Relaxed structures from a DFT study of N on O's site in amorphous In-Ga oxide (In:Ga = 1:2)

They can include metastable forms and reference structures, such as a clean host or a free molecule. Learned potentials proposed many of the starting structures, and made any amorphous part.

A periodic cell (Ga48In24NO107, charge -1), relaxed in HSE06:
180
Lattice="13.0972 0 0 0 13.0972 0 0 0 13.0972" pbc="T T T"
O 10.601 9.369 0.049
O 1.01 3.337 0.123
O 0.753 6.113 0.153
O 3.122 8.962 0.306
Ga 10.254 11.168 0.321
Ga 13.051 1.873 0.537
O 8.362 10.851 0.464
O 0.716 10.517 0.608
O 11.198 12.743 0.645
In 4.511 0.205 0.869
Ga 2.745 3.463 0.907
O 3.46 5.418 0.886
O 5.741 11.566 0.944
Ga 8.423 6.061 1.021
O 6.713 5.643 1.152
O 12.679 8.173 1.244
O 6.283 1.469 1.307
O 0.698 0.527 1.481
O 3.166 1.707 1.461
Ga 11.124 4.193 1.475
O 11.554 2.425 1.569
O 9.026 7.784 1.657
O 9.369 4.649 1.824
In 10.055 0.999 1.903
Ga 0.079 6.541 1.94
In 1.796 9.172 2.044
Ga 7.043 10.864 2.036
In 12.863 11.814 2.006
In 10.938 8.708 2.297
O 10.964 10.818 2.304
O 6.77 9.079 2.437
O 3.268 12.308 2.36
O 12.538 4.88 2.513
O 1.729 7.085 2.607
Ga 2.124 0.645 2.656
O 2.457 4.024 2.735
Ga 3.045 5.789 2.652
Ga 6.751 2.061 2.938
O 3.579 9.472 3.137
O 8.541 1.606 3.244
Ga 8.176 8.223 3.346
O 8.235 11.845 3.256
O 6.719 3.81 3.407
O 11.735 7.179 3.448
O 0.653 10.295 3.359
Ga 8.393 4.606 3.463
O 4.558 6.343 3.505
O 10.913 0.108 3.615
Ga 3.923 11.194 3.648
O 5.74 11.212 3.74
O 8.278 6.369 3.799
In 5.168 8.331 3.755
Ga 10.039 11.444 3.851
O 0.509 12.839 3.887
O 9.592 9.347 3.984
O 5.889 0.956 4.159
O 2.7 1.327 4.263
O 0.321 2.627 4.268
Ga 13.031 4.423 4.265
Ga 2.272 3.164 4.441
Ga 6.869 12.423 4.437
Ga 12.375 1.071 4.621
O 9.536 3.879 4.627
In 5.389 4.869 4.801
Ga 1.067 11.329 4.827
Ga 9.183 2.077 4.919
O 6.991 8.096 4.861
O 4.091 3.297 4.984
O 1.599 4.852 5.046
Ga 4.323 1.467 5.118
Ga 11.256 6.819 5.164
O 2.909 11.531 5.183
O 10.945 2.062 5.46
O 11.856 5.093 5.506
Ga 7.932 6.599 5.741
O 10.611 11.332 5.658
O 4.871 9.179 5.754
O 7.098 4.979 5.952
O 9.651 7.19 6.003
O 2.075 7.899 6.104
O 11.966 8.217 6.169
In 10.019 9.326 6.213
O 7.272 12.562 6.17
O 7.982 2.036 6.275
Ga 10.764 3.776 6.277
O 4.548 6.121 6.263
O 12.81 0.386 6.361
O 0.582 10.547 6.404
O 4.581 0.277 6.519
Ga 6.562 9.056 6.486
O 8.075 10.103 6.53
Ga 0.528 8.721 6.606
In 2.562 5.813 6.698
Ga 3.531 8.771 6.891
Ga 6.46 0.987 6.964
O 2.321 2.275 6.963
Ga 3.373 12.024 6.959
Ga 11.332 12.472 6.952
O 5.715 2.673 7.07
Ga 7.492 3.631 7.312
O 9.332 4.422 7.283
O 7.16 7.488 7.327
Ga 1.073 1.088 7.482
Ga 7.48 11.445 7.726
O 10.318 0.678 7.764
O 11.767 3.293 7.885
O 3.475 10.382 7.874
O 1.895 12.587 7.885
In 3.952 2.761 8.189
O 1.213 5.294 8.165
In 5.457 6.226 8.224
O 3.677 7.618 8.312
O 10.054 9.168 8.317
O 6.248 10.098 8.279
O 11.543 5.942 8.411
O 3.812 4.841 8.516
O 0.679 8.787 8.507
O 11.868 11.582 8.471
O 6.658 13.075 8.528
In 0.72 10.967 8.624
Ga 9.77 5.38 8.735
Ga 11.443 1.714 8.817
Ga 12.723 4.605 8.812
O 6.994 4.879 8.756
O 7.937 2.579 8.948
O 0.141 1.33 9.102
In 8.106 8.361 9.099
O 8.736 11.704 9.1
In 8.703 0.733 9.223
In 11.479 7.827 9.273
Ga 4.812 10.522 9.419
O 9.476 6.933 9.645
O 4.096 12.291 9.593
Ga 2.246 4.795 9.689
O 4.952 1.857 9.784
O 6.386 7.412 9.758
In 2.28 8.135 9.768
In 10.464 10.723 9.797
O 2.596 3.005 9.964
Ga 5.662 0.153 10.244
Ga 7.696 3.915 10.176
O 10.389 1.404 10.3
O 9.531 4.464 10.383
N 0.254 4.037 10.502
O 11.903 9.458 10.495
O 4.136 9.211 10.626
O 1.484 11.155 10.557
Ga 0.81 2.177 10.675
O 2.186 6.295 10.696
O 8.664 9.541 10.82
Ga 2.74 12.459 10.845
O 5.926 11.259 10.925
O 7.483 0.393 11.026
Ga 3.82 2.147 11.24
O 11.776 6.764 11.188
Ga 5.485 7.906 11.185
O 2.223 1.028 11.361
In 7.919 11.439 11.384
Ga 10.259 5.758 11.53
O 1.312 8.603 11.608
O 10.077 11.94 11.593
O 6.916 3.652 11.812
O 4.604 6.513 11.867
Ga 10.718 0.688 11.988
O 5.031 0.8 12.042
O 12.494 1.407 11.956
Ga 0.032 4.802 12.187
In 12.384 8.47 12.281
Ga 1.866 10.259 12.3
O 8.912 6.6 12.433
O 3.252 11.574 12.434
O 3.99 3.421 12.549
O 6.393 8.818 12.498
In 7.21 1.736 12.585
In 2.649 6.926 12.665
In 4.87 10.255 12.689
O 11.335 4.77 12.847
In 8.534 8.69 12.77
In 5.406 4.931 12.912
O 9.255 1.354 13.091
